Relaxed structures: I4/mmm Hf3Te2(001) on P-3m1 Ag2BaS2(0001)

6 cells of Hf3Te2(001) on 5 of Ag2BaS2(0001), with [100] along [1-100]; the film is strained by +2.4% and −1.4% in the plane and −0.1% along its normal. The learned potential PET-MAD placed the film on the substrate, for up to three pairs of terminations. DFT then relaxed up to 6 Å on each side of the interface, with the rest of the substrate held and the rest of the film rigid, and the same atoms of each slab alone.

The strained slab of I4/mmm Hf3Te2(001) alone (36 Hf and 24 Te atoms), relaxed in r2SCAN+rVV10:
60
Lattice="0 7.5389 0 -10.8815 -3.7695 0 0 0 28.8" pbc="T T F"
Te -9.044 -0.578 6.821
Te -5.417 -0.578 6.821
Te -1.789 -0.578 6.821
Te -9.044 3.192 6.821
Te -5.417 3.192 6.821
Te -1.789 3.192 6.821
Hf -10.857 -2.462 8.153
Hf -7.23 -2.462 8.153
Hf -10.857 1.307 8.153
Hf -7.23 1.307 8.153
Hf -3.603 1.307 8.153
Hf -3.603 5.077 8.153
Hf -9.044 -0.578 9.837
Hf -5.417 -0.578 9.837
Hf -1.79 -0.578 9.837
Hf -9.044 3.192 9.837
Hf -5.417 3.192 9.837
Hf -1.79 3.192 9.837
Hf -10.858 -2.462 11.543
Hf -7.231 -2.462 11.543
Hf -10.858 1.308 11.543
Hf -7.231 1.308 11.543
Hf -3.603 1.308 11.543
Hf -3.603 5.077 11.543
Te -9.043 -0.577 12.853
Te -5.416 -0.577 12.853
Te -1.789 -0.577 12.853
Te -9.043 3.192 12.853
Te -5.416 3.192 12.853
Te -1.789 3.192 12.853
Te -10.857 -2.462 15.947
Te -7.23 -2.462 15.947
Te -10.857 1.308 15.947
Te -7.23 1.308 15.947
Te -3.603 1.308 15.947
Te -3.603 5.077 15.947
Hf -9.044 -0.577 17.258
Hf -5.417 -0.577 17.258
Hf -1.79 -0.577 17.258
Hf -9.044 3.192 17.258
Hf -5.417 3.192 17.258
Hf -1.79 3.192 17.258
Hf -10.857 -2.463 18.95
Hf -7.229 -2.463 18.95
Hf -10.857 1.306 18.95
Hf -7.229 1.306 18.95
Hf -3.602 1.306 18.95
Hf -3.602 5.076 18.95
Hf -9.042 -0.579 20.628
Hf -5.415 -0.579 20.628
Hf -1.788 -0.579 20.628
Hf -9.042 3.19 20.628
Hf -5.415 3.19 20.628
Hf -1.788 3.19 20.628
Te -10.852 -2.464 21.945
Te -7.225 -2.464 21.945
Te -10.852 1.305 21.945
Te -7.225 1.305 21.945
Te -3.598 1.305 21.945
Te -3.598 5.074 21.945
